Relaxed surfaces of Si3ZnGeRu4 (Cmcm)

Miller indices refer to the conventional cell with roughly a = 4.2 Å, b = 26.5 Å, c = 4.2 Å. A slab's termination, or an adsorbate's site, needn't be the most stable one. Unless it was free, the lattice is the bulk crystal's, which may come from another functional.

A (010) slab (2 Ge, 8 Ru, 6 Si and 2 Zn atoms), relaxed in r2SCAN:
18
Lattice="4.1777 0 0 0 4.1822 0 0 0 26.2133" pbc="T T F"
Ge 2.089 1.046 7.198
Zn 0 3.137 7.282
Ru 0 1.046 8.825
Ru 2.089 3.137 8.825
Si 0 3.137 10.146
Si 2.089 1.046 10.186
Ru 0 1.046 11.677
Ru 2.089 3.137 11.677
Si 2.089 1.046 13.119
Si 0 3.137 13.094
Ru 0 1.046 14.536
Ru 2.089 3.137 14.537
Si 0 3.137 16.028
Si 2.089 1.046 16.067
Ru 0 1.046 17.388
Ru 2.089 3.137 17.389
Zn 2.089 1.046 18.931
Ge 0 3.137 19.015
